Relaxed structures from a DFT study of interstitial H near the interface of SiO2 on Si0.75Ge0.25(110) strained to Si

They can include metastable forms and reference structures, such as a clean host or a free molecule. Learned potentials proposed many of the starting structures, and made any amorphous part.

A periodic cell (Ge24H7O73Si128, net moment 1 μB), relaxed in r2SCAN:
232
Lattice="10.8886 0 0 0 11.5491 0 -0.1192 0.8476 31.2664" pbc="T T T"
Si 1.516 4.102 0.536
Si 1.494 0.327 0.606
Si 7.934 2.167 0.622
Si 7.972 6.081 0.623
Si 1.468 7.904 0.645
Si 2.869 6.042 0.673
Si 2.731 9.886 0.677
Si 6.637 0.22 0.842
Si 2.903 2.206 0.761
Si 6.684 4.14 0.827
Si 6.717 8.039 0.833
Si 8.079 9.94 0.799
Si 9.498 2.212 2.44
Si 0.029 4.124 2.444
Si 9.506 6.025 2.45
Si 0.003 0.312 2.49
Ge 0.021 7.956 2.564
Si 9.545 9.93 2.612
Si 4.033 6.049 2.708
Si 3.996 9.906 2.661
Si 5.348 0.252 2.769
Si 4.043 2.184 2.779
Ge 5.407 4.12 2.804
Ge 5.402 7.994 2.784
Si 1.231 0.283 4.524
Si 8.174 2.191 4.455
Si 1.284 4.166 4.484
Si 8.209 6.034 4.473
Si 6.793 0.295 4.597
Ge 2.613 2.206 4.641
Si 2.671 6.051 4.598
Si 1.302 7.949 4.604
Ge 2.636 9.918 4.589
Ge 8.184 9.903 4.588
Si 6.859 4.127 4.656
Si 6.838 7.935 4.657
Si -0.017 0.221 6.51
Si 5.47 0.291 6.538
Ge 9.476 2.158 6.481
Ge -0.021 4.14 6.493
Si 4.07 6.068 6.508
Si 9.485 6.08 6.457
Si 5.436 7.996 6.543
Si 10.841 7.975 6.532
Si 4.107 9.942 6.469
Ge 4.078 2.228 6.585
Si 5.467 4.166 6.553
Si 9.502 9.89 6.569
Ge 8.111 6.075 8.419
Si 6.785 0.268 8.486
Si 2.709 2.17 8.53
Si 8.127 2.187 8.465
Si 1.33 4.059 8.477
Si 6.774 4.109 8.49
Ge 2.685 6.017 8.471
Si 1.272 7.945 8.475
Si 6.725 8.027 8.523
H 3.893 8.357 8.497
Si 2.925 9.612 8.495
Si 8.144 9.9 8.496
Ge 1.387 11.74 8.467
Si 9.499 2.172 10.385
Si -0.013 4.073 10.405
Si 4.065 6.11 10.423
Ge 9.531 6.052 10.401
Si -0.004 8.012 10.445
Si 9.503 9.898 10.42
Si -0.012 11.793 10.431
Ge 5.418 0.296 10.459
Si 4.013 2.219 10.468
Ge 5.414 4.145 10.455
Si 5.433 8.007 10.507
Si 4.063 9.9 10.553
Si 8.146 2.187 12.323
Si 2.679 2.191 12.399
Si 1.316 4.105 12.353
Si 6.783 4.09 12.411
Ge 8.144 6.039 12.401
Ge 2.679 6.065 12.355
Si 1.31 8.022 12.412
Si 6.757 7.979 12.45
Ge 8.161 9.896 12.397
Si 1.337 11.813 12.373
Si 6.784 11.837 12.415
Si 2.7 9.913 12.459
Si 4.055 2.172 14.311
Ge 9.52 2.225 14.265
Si 5.43 4.069 14.336
Si 0.016 4.152 14.307
Ge 4.102 6.065 14.336
Si 9.538 6.061 14.323
Si 5.42 11.827 14.332
Si -0.025 7.982 14.361
Si 5.432 8.029 14.404
Si 4.036 9.918 14.415
Si 9.488 9.868 14.383
Ge 0.012 11.788 14.361
Si 1.461 4.098 16.166
Ge 8.082 6.053 16.211
Si 2.781 2.166 16.273
Ge 8.201 2.196 16.283
Si 6.739 4.093 16.277
Si 2.733 6.033 16.272
Si 8.082 9.909 16.27
Si 1.355 11.848 16.347
Si 6.758 11.829 16.264
Ge 1.31 7.971 16.372
Si 6.696 8.018 16.399
Si 2.713 9.921 16.399
Si 0.192 4.193 18.082
Si 9.52 5.939 18.069
Si 4.115 2.179 18.226
Si 9.668 2.325 18.193
Si 5.441 4.11 18.248
Si 4.035 5.993 18.213
Si 9.414 9.968 18.18
Si 5.457 11.798 18.222
Si 10.669 7.973 18.263
Si -0.031 11.81 18.274
Si 5.295 7.945 18.374
Si 4.007 9.974 18.397
H 3.189 2.166 19.399
O 8.628 2.753 19.402
O 8.603 5.506 19.376
O 1.048 4.337 19.502
O 6.444 11.74 19.542
O 6.386 4.109 19.609
O 3.096 6.001 19.567
O 8.529 10.101 19.572
O 0.862 11.58 19.64
O 6.11 7.674 19.804
O 3.138 10.273 19.779
Si 7.964 4.129 19.952
Si 1.914 5.342 20.441
Si 0.282 7.926 20.545
Si 7.431 10.865 20.473
Si 1.782 10.648 20.598
O 1.009 6.547 21.027
O 1.086 9.253 21.021
H 9.847 7.966 21.195
Si 6.114 8.195 21.33
O 6.647 9.723 21.313
O 8.268 4.13 21.513
O 8.097 11.897 21.522
O 2.521 4.517 21.677
O 4.631 8.22 21.999
O 1.981 11.469 21.964
O 6.994 7.219 22.3
O 3.127 2.108 22.599
O 4.975 3.997 22.587
Si 3.38 3.699 22.745
Si 7.718 0.843 23.015
O 6.626 2.025 23.016
Si 8.742 4.608 22.961
O 9.198 6.17 23.021
Si 2.11 0.988 23.168
O 9.991 3.729 23.456
Si 8.11 7.283 23.49
O 0.734 1.702 23.641
Si 6.104 3.425 23.616
Si 4.451 8.343 23.606
O 8.426 8.877 23.662
O 9.056 1.283 23.777
O 7.032 11.177 23.796
O 7.392 4.381 23.85
O 3.207 9.283 23.98
Si 10.235 2.299 24.181
O 4.132 6.867 24.216
O 5.826 8.935 24.243
O 2.95 4.069 24.273
Si 7.235 9.72 24.416
O 2.703 11.783 24.478
H 0.366 9.226 24.828
O 0.789 10.087 24.825
Si 2.389 10.269 24.973
O 5.354 3.278 25.056
O 7.831 6.86 25.05
Si 3.906 3.809 25.566
O 10.146 2.543 25.788
Si 3.623 6.706 25.75
O 2.019 6.97 25.846
O 7.593 9.924 25.98
O 10.302 7.17 26.111
O 9.091 4.893 26.331
O 4.013 5.243 26.321
Si 8.824 6.487 26.28
H 6.687 0.718 26.489
O 3.264 2.692 26.522
O 2.86 10.018 26.508
O 4.386 7.854 26.581
Si 0.816 7.041 26.921
Si 9.475 3.447 26.95
Si 6.771 10.899 26.999
O 5.303 10.293 27.188
Si 4.074 9.28 27.283
O 8.133 2.808 27.609
O 8.154 7.049 27.634
O 1.376 1.313 27.785
Si 2.652 2.285 27.946
O 0.885 5.757 27.873
O 1.016 8.307 27.891
O 10.478 3.59 28.217
O 7.477 10.884 28.454
O 9.865 12.036 28.54
O 2.179 3.632 28.721
O 9.685 9.434 28.707
O 3.741 1.487 28.843
Si 0.797 4.468 28.821
O 3.854 8.889 28.842
O 7.381 4.96 28.912
Si 7.456 3.361 28.975
Si 7.434 6.559 28.987
Si 0.539 12.132 28.953
O 5.934 2.844 29.059
O 5.928 7.159 29.073
Si 0.359 9.188 29.057
O 1.112 10.623 29.125
Si 8.936 10.82 29.091
Si 4.772 7.997 29.843
Si 4.809 2.067 29.909
O 8.31 2.918 30.294
O 8.326 6.984 30.285
O 0.659 1.343 30.382
O 0.555 4.882 30.366
O 0.479 8.517 30.521
O 3.793 6.986 30.649
O 8.875 10.915 30.699
O 5.529 0.908 30.773
H 3.546 10.754 30.795
O 4.011 3.056 30.911
O 5.519 9.012 30.853
H 5.587 5.039 30.981

A periodic cell (Ge24H7O73Si128, net moment 1 μB), relaxed in r2SCAN:
232
Lattice="10.8886 0 0 0 11.5491 0 -0.1192 0.8476 31.2664" pbc="T T T"
Si 1.513 4.098 0.537
Si 1.494 0.326 0.607
Si 7.93 2.162 0.624
Si 7.968 6.08 0.622
Si 1.466 7.904 0.645
Si 2.865 6.04 0.672
Si 2.728 9.886 0.693
Si 6.63 0.217 0.848
Si 2.902 2.205 0.764
Si 6.683 4.137 0.825
Si 6.714 8.041 0.821
Si 8.077 9.941 0.799
Si 9.492 2.203 2.443
Si 0.022 4.115 2.442
Si 9.504 6.021 2.446
Si 0.002 0.307 2.491
Ge 0.017 7.951 2.562
Si 9.541 9.926 2.614
Si 4.032 6.049 2.703
Si 3.983 9.913 2.686
Si 5.346 0.253 2.778
Si 4.042 2.189 2.783
Ge 5.408 4.124 2.801
Ge 5.391 8.002 2.765
Si 1.236 0.285 4.523
Si 8.166 2.192 4.458
Si 1.273 4.168 4.484
Si 8.212 6.036 4.471
Si 6.785 0.291 4.611
Ge 2.613 2.207 4.646
Si 2.662 6.047 4.586
Si 6.838 7.933 4.626
Si 1.304 7.951 4.597
Ge 2.638 9.916 4.627
Ge 8.187 9.903 4.597
Si 6.861 4.127 4.651
Si -0.023 0.259 6.5
Ge 9.466 2.182 6.48
Si 5.47 4.127 6.547
Ge 10.857 4.165 6.499
Si 4.07 6.011 6.483
Si 9.475 6.118 6.464
Si 5.415 7.926 6.479
Si -0.013 7.983 6.539
Si 4.085 9.876 6.539
Si 5.471 0.235 6.562
Ge 4.08 2.19 6.591
Si 9.54 9.9 6.562
Ge 8.071 6.152 8.412
Ge 1.358 0.261 8.468
Si 6.817 0.292 8.489
Si 2.703 2.22 8.531
Si 8.124 2.234 8.465
Si 1.333 4.118 8.478
Si 6.771 4.155 8.487
Ge 2.725 6.055 8.471
Si 1.34 8 8.476
Si 6.551 8.303 8.523
H 5.595 9.568 8.499
Si 2.763 9.859 8.501
Si 8.223 9.957 8.497
Si -0.019 0.288 10.441
Si 9.489 2.205 10.388
Si -0.025 4.108 10.4
Si 4.069 6.065 10.444
Ge 9.514 6.099 10.384
Si 0.029 8.025 10.439
Si 9.541 9.914 10.43
Ge 5.416 11.797 10.442
Si 4.016 2.191 10.464
Ge 5.418 4.114 10.458
Si 4.03 9.851 10.5
Si 5.404 7.96 10.562
Si 8.138 2.195 12.324
Si 2.679 2.2 12.395
Si 1.305 4.115 12.351
Si 6.784 4.097 12.414
Ge 2.672 6.068 12.366
Ge 8.145 6.051 12.397
Si 1.31 8.028 12.419
Si 2.695 9.919 12.435
Ge 8.163 9.902 12.389
Si 1.338 11.827 12.375
Si 6.776 11.84 12.405
Si 6.754 7.985 12.474
Si 4.055 2.181 14.309
Ge 9.513 2.224 14.264
Si 5.429 4.077 14.338
Si 0.009 4.152 14.308
Ge 4.102 6.07 14.341
Si 9.534 6.064 14.322
Si 5.418 11.832 14.327
Si -0.029 7.984 14.363
Si 5.424 8.039 14.418
Si 4.028 9.928 14.4
Si 9.485 9.871 14.38
Ge 0.009 11.791 14.361
Si 1.458 4.101 16.165
Ge 8.079 6.058 16.21
Si 2.779 2.171 16.271
Ge 8.197 2.199 16.283
Si 6.737 4.097 16.279
Si 2.728 6.037 16.274
Si 8.079 9.915 16.269
Si 6.752 11.833 16.262
Si 1.351 11.853 16.347
Ge 1.307 7.977 16.372
Si 6.694 8.025 16.407
Si 2.711 9.928 16.389
Si 0.189 4.197 18.082
Si 9.518 5.944 18.067
Si 4.112 2.182 18.225
Si 9.665 2.329 18.192
Si 5.438 4.113 18.25
Si 4.031 5.996 18.215
Si 9.412 9.973 18.179
Si 5.453 11.8 18.221
Si 10.667 7.978 18.261
Si -0.034 11.815 18.275
Si 5.292 7.948 18.377
Si 4.004 9.976 18.391
H 3.185 2.169 19.398
O 8.624 2.756 19.401
O 8.6 5.509 19.373
O 1.046 4.341 19.501
O 6.44 11.741 19.541
O 6.383 4.112 19.61
O 3.095 6.004 19.57
O 8.526 10.104 19.57
O 0.857 11.586 19.642
O 6.106 7.676 19.806
O 3.129 10.272 19.771
Si 7.962 4.133 19.951
Si 1.911 5.346 20.441
Si 0.277 7.929 20.544
Si 7.428 10.867 20.472
Si 1.777 10.651 20.596
O 1.005 6.55 21.026
O 1.079 9.257 21.021
H 9.841 7.966 21.192
Si 6.111 8.198 21.332
O 6.647 9.725 21.314
O 8.27 4.133 21.511
O 8.094 11.899 21.52
O 2.516 4.52 21.678
O 4.627 8.226 21.998
O 1.983 11.47 21.963
O 6.989 7.221 22.302
O 3.124 2.111 22.596
O 4.972 4 22.586
Si 3.377 3.702 22.745
Si 7.715 0.846 23.012
O 6.622 2.027 23.012
Si 8.741 4.611 22.96
O 9.195 6.173 23.022
Si 2.109 0.99 23.166
O 9.991 3.733 23.456
Si 8.106 7.285 23.492
O 0.732 1.703 23.637
Si 6.101 3.427 23.614
Si 4.447 8.346 23.606
O 8.421 8.878 23.666
O 9.053 1.289 23.773
O 7.39 4.382 23.847
O 7.032 11.179 23.796
O 3.202 9.284 23.98
Si 10.233 2.301 24.179
O 4.127 6.869 24.213
O 5.82 8.94 24.243
O 2.948 4.069 24.274
Si 7.231 9.723 24.417
O 2.702 11.787 24.476
H 0.367 9.23 24.832
O 0.788 10.092 24.828
Si 2.388 10.274 24.973
O 5.353 3.28 25.054
O 7.826 6.858 25.051
Si 3.906 3.81 25.565
Si 3.62 6.707 25.748
O 10.145 2.542 25.787
O 2.016 6.97 25.847
O 7.587 9.927 25.981
O 10.298 7.165 26.109
O 9.085 4.889 26.33
O 4.013 5.245 26.319
Si 8.819 6.484 26.279
H 6.676 0.718 26.489
O 3.267 2.694 26.523
O 2.86 10.023 26.508
O 4.384 7.857 26.574
Si 9.473 3.444 26.95
Si 0.811 7.041 26.921
Si 6.766 10.901 27.002
O 5.301 10.29 27.201
Si 4.07 9.279 27.282
O 8.133 2.803 27.61
O 8.151 7.046 27.633
O 1.377 1.315 27.783
Si 2.652 2.286 27.946
O 0.881 5.76 27.877
O 1.008 8.31 27.886
O 10.477 3.589 28.215
O 7.477 10.893 28.454
O 9.868 12.039 28.54
O 2.178 3.634 28.719
O 9.682 9.438 28.711
O 3.739 1.487 28.845
Si 0.795 4.468 28.821
O 3.844 8.879 28.839
O 7.385 4.954 28.914
Si 7.457 3.355 28.977
Si 7.429 6.553 28.984
Si 0.541 12.133 28.952
O 5.933 2.84 29.063
O 5.92 7.145 29.066
Si 0.357 9.19 29.056
O 1.113 10.623 29.124
Si 8.936 10.826 29.093
Si 4.768 7.99 29.836
Si 4.807 2.066 29.912
O 8.309 2.911 30.297
O 8.319 6.985 30.283
O 0.664 1.343 30.381
O 0.551 4.878 30.367
O 0.481 8.518 30.519
O 3.793 6.983 30.652
O 8.874 10.925 30.7
O 5.523 0.906 30.778
O 5.526 9.011 30.833
H 3.556 10.748 30.822
O 4.009 3.056 30.914
H 5.587 5.034 30.977

A periodic cell (Ge24H7O73Si128, net moment 1 μB), relaxed in r2SCAN:
232
Lattice="10.8886 0 0 0 11.5491 0 -0.1192 0.8476 31.2664" pbc="T T T"
Si 1.493 4.093 0.533
Si 1.474 0.324 0.6
Si 7.901 2.154 0.614
Si 7.943 6.072 0.616
Si 1.445 7.897 0.639
Si 2.846 6.034 0.666
Si 2.705 9.881 0.684
Si 6.609 0.208 0.838
Si 2.886 2.2 0.759
Si 6.656 4.13 0.817
Si 6.695 8.04 0.787
Si 8.061 9.938 0.791
Si 9.459 2.195 2.43
Si 10.876 4.101 2.429
Si 9.477 6.014 2.445
Si 10.864 0.307 2.48
Ge -0.008 7.944 2.555
Si 9.522 9.921 2.609
Si 4.007 6.039 2.697
Ge 5.369 7.995 2.722
Si 3.965 9.908 2.671
Si 5.331 0.244 2.772
Si 4.027 2.177 2.777
Ge 5.386 4.117 2.797
Si 1.199 0.286 4.517
Si 8.151 2.188 4.458
Si 1.238 4.134 4.459
Si 8.192 6.03 4.481
Si 6.772 0.286 4.605
Ge 2.598 2.195 4.638
Si 6.844 4.122 4.645
Si 2.607 6.015 4.559
Si 1.274 7.938 4.593
Si 6.825 7.94 4.573
Ge 2.591 9.918 4.593
Ge 8.174 9.904 4.599
Si 5.199 7.947 6.221
Si 4.001 5.981 6.444
Si 10.846 0.246 6.508
Ge 9.457 2.169 6.479
Si 5.468 4.142 6.546
Ge 10.86 4.151 6.493
Si 9.489 6.093 6.458
Si 10.86 7.979 6.548
Si 4.019 9.93 6.508
Si 5.456 0.246 6.551
Ge 4.073 2.201 6.585
Si 9.51 9.887 6.577
H 5.978 7.992 7.636
Ge 1.355 0.269 8.472
Si 6.786 0.274 8.492
Si 2.711 2.224 8.534
Si 8.123 2.2 8.47
Si 1.343 4.112 8.478
Si 6.767 4.114 8.494
Ge 8.175 6.032 8.455
Ge 2.727 6.059 8.472
Si 1.341 7.998 8.477
Si 2.749 9.868 8.498
Si 8.219 9.966 8.542
Si 7.02 8.031 8.911
Si 9.504 2.195 10.398
Si 0.025 4.077 10.428
Si 4.095 6.095 10.433
Ge 9.587 6.051 10.431
Si 0.037 8.027 10.442
Si 0.01 0.298 10.467
Si 4.024 2.21 10.472
Ge 5.43 4.132 10.471
Si 4.052 9.871 10.472
Si 9.566 9.933 10.452
Ge 5.42 11.823 10.457
Si 5.443 7.996 10.597
Si 8.152 2.201 12.33
Si 2.719 2.201 12.421
Si 1.352 4.104 12.371
Si 6.803 4.103 12.426
Ge 2.7 6.076 12.364
Ge 8.157 6.06 12.406
Si 1.33 8.031 12.417
Si 2.731 9.911 12.43
Ge 8.184 9.911 12.406
Si 1.382 11.828 12.384
Si 6.795 11.844 12.414
Si 6.771 8 12.515
Si 4.089 2.184 14.329
Ge 9.539 2.227 14.264
Si 5.452 4.086 14.349
Si 0.031 4.16 14.311
Ge 4.123 6.078 14.347
Si 9.553 6.071 14.328
Si 5.443 11.834 14.34
Si -0.008 7.992 14.366
Si 4.054 9.93 14.408
Si 9.509 9.881 14.393
Ge 0.04 11.795 14.365
Si 5.449 8.044 14.456
Si 1.476 4.106 16.17
Ge 8.103 6.065 16.222
Si 2.8 2.177 16.281
Ge 8.222 2.203 16.285
Si 6.763 4.104 16.286
Si 2.744 6.042 16.276
Si 8.104 9.92 16.282
Si 6.778 11.836 16.271
Ge 1.326 7.982 16.376
Si 6.721 8.03 16.433
Si 2.728 9.935 16.392
Si 1.371 11.861 16.355
Si 0.208 4.201 18.087
Si 9.54 5.95 18.078
Si 4.133 2.189 18.234
Si 9.683 2.335 18.198
Si 4.049 6.001 18.215
Si 9.432 9.978 18.191
Si 5.471 11.806 18.226
Si 5.458 4.12 18.253
Si 10.689 7.984 18.268
Si -0.017 11.822 18.282
Si 5.31 7.953 18.384
Si 4.022 9.981 18.393
H 3.21 2.177 19.409
O 8.639 2.763 19.404
O 8.623 5.516 19.385
O 1.065 4.344 19.506
O 6.456 11.742 19.548
O 6.4 4.125 19.615
O 3.112 6.009 19.57
O 8.543 10.104 19.581
O 0.875 11.595 19.649
O 6.115 7.673 19.816
O 3.147 10.279 19.773
Si 7.979 4.14 19.957
Si 1.929 5.352 20.443
Si 0.297 7.935 20.549
Si 7.441 10.866 20.479
Si 1.796 10.656 20.599
O 1.024 6.556 21.031
O 1.099 9.263 21.026
H 9.861 7.972 21.197
Si 6.115 8.2 21.338
O 6.657 9.726 21.32
O 8.281 4.135 21.518
O 8.104 11.899 21.528
O 2.533 4.525 21.679
O 4.628 8.231 21.997
O 2 11.474 21.967
O 6.988 7.221 22.311
O 3.136 2.116 22.6
O 4.985 4.003 22.592
Si 3.389 3.706 22.747
Si 7.722 0.846 23.019
O 6.628 2.025 23.021
Si 8.749 4.612 22.967
O 9.198 6.177 23.032
Si 2.119 0.995 23.168
O 10.002 3.737 23.463
Si 8.104 7.284 23.5
O 0.741 1.707 23.638
Si 6.11 3.427 23.622
Si 4.441 8.348 23.604
O 8.419 8.877 23.68
O 9.062 1.291 23.776
O 7.039 11.181 23.804
O 7.401 4.378 23.856
O 3.194 9.285 23.975
Si 10.242 2.303 24.181
O 4.12 6.87 24.206
O 5.813 8.945 24.243
O 2.954 4.073 24.274
Si 7.225 9.723 24.425
O 2.708 11.79 24.48
H 0.355 9.245 24.798
O 0.78 10.104 24.814
Si 2.381 10.277 24.966
O 5.357 3.282 25.06
O 7.812 6.852 25.055
Si 3.908 3.812 25.567
Si 3.613 6.706 25.741
O 10.148 2.54 25.789
O 2.009 6.967 25.845
O 7.569 9.925 25.993
O 10.287 7.156 26.104
O 9.073 4.881 26.329
O 4.012 5.248 26.319
Si 8.809 6.476 26.279
O 3.263 2.695 26.521
O 2.844 10.019 26.503
H 6.649 12.265 26.489
O 4.38 7.861 26.56
Si 9.463 3.437 26.948
Si 0.801 7.036 26.915
Si 6.746 10.902 27.009
O 5.283 10.289 27.218
Si 4.053 9.275 27.277
O 8.123 2.791 27.604
O 8.142 7.038 27.634
O 1.364 1.312 27.772
Si 2.64 2.283 27.939
O 0.872 5.755 27.871
O 0.99 8.307 27.88
O 10.463 3.586 28.217
O 7.461 10.903 28.46
O 9.854 12.04 28.533
O 2.165 3.629 28.714
O 9.664 9.439 28.705
O 3.721 1.479 28.839
Si 0.784 4.465 28.816
O 3.813 8.857 28.827
O 7.366 4.941 28.902
Si 0.529 12.131 28.943
Si 7.442 3.342 28.968
Si 7.411 6.539 28.977
Si 0.339 9.189 29.049
O 5.919 2.824 29.057
O 5.898 7.124 29.05
O 1.098 10.621 29.116
Si 8.923 10.829 29.09
Si 4.751 7.978 29.819
Si 4.788 2.056 29.906
O 8.292 2.903 30.291
O 8.297 6.97 30.278
O 0.652 1.343 30.371
O 0.538 4.875 30.361
O 0.461 8.516 30.512
O 3.782 6.98 30.654
O 8.868 10.926 30.699
O 5.496 0.892 30.774
O 5.524 9.014 30.788
H 3.533 10.736 30.813
O 3.992 3.049 30.906
H 5.56 5.033 30.97

A periodic cell (Ge24H7O73Si128, charge +1), relaxed in r2SCAN:
232
Lattice="10.8886 0 0 0 11.5491 0 -0.1192 0.8476 31.2664" pbc="T T T"
Si 1.514 4.098 0.523
Si 1.494 0.327 0.593
Si 7.929 2.161 0.613
Si 7.969 6.081 0.611
Si 1.467 7.905 0.635
Si 2.866 6.039 0.661
Si 2.729 9.886 0.681
Si 6.625 0.22 0.843
Si 2.902 2.206 0.753
Si 6.684 4.138 0.815
Si 6.713 8.042 0.812
Si 8.075 9.943 0.79
Si 9.493 2.203 2.433
Si 0.025 4.113 2.431
Si 9.509 6.021 2.433
Si 0.003 0.306 2.479
Ge 0.019 7.951 2.554
Si 9.542 9.927 2.605
Si 4.034 6.05 2.695
Si 3.981 9.916 2.677
Si 5.34 0.255 2.775
Si 4.036 2.196 2.778
Ge 5.41 4.123 2.792
Ge 5.392 8.002 2.759
Si 8.168 2.188 4.446
Si 1.232 0.288 4.513
Si 1.268 4.178 4.474
Si 8.215 6.032 4.451
Si 6.782 0.293 4.604
Ge 2.611 2.204 4.647
Si 6.861 4.127 4.645
Si 2.667 6.049 4.578
Si 6.842 7.935 4.617
Si 1.304 7.953 4.587
Ge 2.64 9.915 4.62
Ge 8.189 9.904 4.588
Si 9.474 6.134 6.444
Si -0.015 0.251 6.495
Ge 9.463 2.182 6.471
Si 5.468 4.119 6.537
Ge 10.859 4.153 6.498
Si 4.067 6.008 6.482
Si 5.422 7.913 6.468
Si -0.004 7.986 6.534
Si 4.083 9.874 6.53
Si 5.476 0.225 6.558
Ge 4.075 2.185 6.59
Si 9.538 9.9 6.553
Ge 8.105 6.106 8.404
Ge 1.357 0.262 8.466
Si 6.816 0.296 8.488
Si 2.705 2.213 8.531
Si 8.135 2.229 8.462
Si 1.33 4.125 8.477
Si 6.756 4.154 8.483
Ge 2.729 6.053 8.47
Si 1.339 8.002 8.477
Si 6.5 8.379 8.527
H 5.551 9.617 8.502
Si 2.775 9.85 8.502
Si 8.239 9.958 8.497
Si 9.487 2.204 10.389
Si -0.025 4.1 10.397
Si 4.065 6.057 10.445
Ge 9.508 6.115 10.398
Si 0.036 8.027 10.444
Si 9.539 9.915 10.439
Si -0.013 11.829 10.445
Ge 5.42 11.783 10.446
Si 4.012 2.185 10.465
Ge 5.419 4.102 10.464
Si 4.024 9.848 10.515
Si 5.404 7.945 10.579
Si 8.14 2.188 12.33
Si 2.679 2.193 12.397
Si 1.301 4.119 12.353
Si 6.783 4.092 12.42
Ge 8.144 6.043 12.41
Ge 2.678 6.063 12.373
Si 1.31 8.024 12.428
Si 2.692 9.913 12.447
Ge 8.162 9.898 12.397
Si 1.333 11.827 12.384
Si 6.773 11.839 12.411
Si 6.755 7.983 12.486
Si 4.05 2.181 14.315
Ge 9.512 2.223 14.271
Si 0.012 4.145 14.314
Si 5.43 4.072 14.345
Si 9.536 6.06 14.332
Si 5.415 11.829 14.333
Ge 4.101 6.066 14.351
Si -0.028 7.979 14.372
Si 5.423 8.033 14.429
Si 4.027 9.926 14.41
Si 9.483 9.868 14.388
Ge 0.008 11.787 14.372
Si 1.457 4.098 16.172
Ge 8.077 6.054 16.216
Si 2.779 2.167 16.279
Ge 8.197 2.196 16.29
Si 6.736 4.095 16.287
Si 2.725 6.034 16.281
Si 8.078 9.912 16.274
Si 6.751 11.832 16.266
Ge 1.305 7.975 16.383
Si 6.694 8.022 16.415
Si 2.711 9.924 16.398
Si 1.351 11.851 16.355
Si 0.189 4.196 18.091
Si 9.518 5.943 18.074
Si 4.111 2.18 18.233
Si 9.665 2.328 18.201
Si 4.03 5.996 18.223
Si 9.411 9.971 18.186
Si 5.454 11.799 18.228
Si 5.435 4.112 18.261
Si 10.665 7.976 18.271
Si -0.035 11.812 18.284
Si 5.292 7.946 18.386
Si 4.005 9.975 18.4
H 3.179 2.163 19.401
O 8.617 2.757 19.398
O 8.592 5.509 19.37
O 1.05 4.34 19.503
O 6.447 11.744 19.538
O 6.38 4.113 19.617
O 3.088 6.01 19.569
O 8.523 10.101 19.571
O 0.86 11.582 19.644
O 6.107 7.675 19.808
O 3.131 10.273 19.774
Si 7.96 4.133 19.959
Si 1.911 5.345 20.45
Si 7.428 10.867 20.478
Si 0.278 7.929 20.558
Si 1.78 10.651 20.605
O 1 6.547 21.03
O 1.084 9.256 21.024
H 9.838 7.971 21.197
Si 6.109 8.198 21.337
O 6.64 9.728 21.311
O 8.28 4.136 21.513
O 8.098 11.9 21.52
O 2.524 4.519 21.678
O 4.624 8.223 21.997
O 1.987 11.473 21.965
O 6.992 7.223 22.301
O 3.133 2.112 22.596
O 4.979 4.003 22.587
Si 3.385 3.702 22.749
Si 7.721 0.849 23.015
O 6.631 2.032 23.011
Si 8.748 4.615 22.965
O 9.2 6.179 23.021
Si 2.116 0.994 23.17
O 9.998 3.737 23.459
Si 8.108 7.288 23.492
O 0.74 1.709 23.636
Si 6.108 3.43 23.616
Si 4.444 8.347 23.605
O 8.421 8.882 23.666
O 9.061 1.289 23.771
O 7.396 4.386 23.848
O 7.034 11.183 23.796
O 3.198 9.284 23.977
Si 10.24 2.303 24.177
O 4.13 6.87 24.213
O 5.819 8.944 24.238
O 2.954 4.07 24.276
Si 7.229 9.726 24.417
O 2.706 11.787 24.479
H 0.356 9.24 24.816
O 0.783 10.099 24.823
Si 2.383 10.274 24.97
O 5.36 3.282 25.055
O 7.826 6.86 25.05
Si 3.913 3.813 25.566
Si 3.625 6.708 25.748
O 10.15 2.541 25.786
O 2.021 6.972 25.848
O 7.579 9.929 25.983
O 10.301 7.165 26.106
O 9.087 4.89 26.328
O 4.019 5.247 26.322
Si 8.823 6.484 26.273
H 6.669 0.724 26.487
O 3.273 2.697 26.526
O 2.852 10.019 26.506
O 4.389 7.859 26.576
Si 9.475 3.445 26.944
Si 0.814 7.041 26.917
Si 6.758 10.907 27
O 5.293 10.298 27.206
Si 4.066 9.281 27.278
O 8.134 2.803 27.605
O 8.155 7.045 27.631
O 1.378 1.314 27.779
Si 2.653 2.287 27.943
O 0.884 5.761 27.875
O 1.005 8.309 27.888
O 10.475 3.588 28.214
O 7.47 10.899 28.454
O 9.865 12.042 28.534
O 2.176 3.63 28.726
O 9.675 9.44 28.715
O 3.735 1.486 28.849
Si 0.794 4.468 28.813
O 3.84 8.879 28.838
O 7.386 4.954 28.923
Si 0.539 12.133 28.944
Si 7.459 3.355 28.97
Si 7.432 6.553 28.978
O 5.937 2.837 29.064
O 5.925 7.147 29.068
Si 0.352 9.191 29.051
O 1.108 10.624 29.128
Si 8.931 10.831 29.085
Si 4.767 7.99 29.827
Si 4.807 2.065 29.906
O 8.31 2.907 30.293
O 8.322 6.988 30.279
O 0.659 1.344 30.376
O 0.548 4.879 30.363
O 0.475 8.518 30.518
O 3.795 6.98 30.648
O 8.87 10.936 30.697
O 5.519 0.903 30.779
O 5.517 9.009 30.836
H 3.563 10.749 30.815
O 4.018 3.056 30.918
H 5.58 5.035 30.974
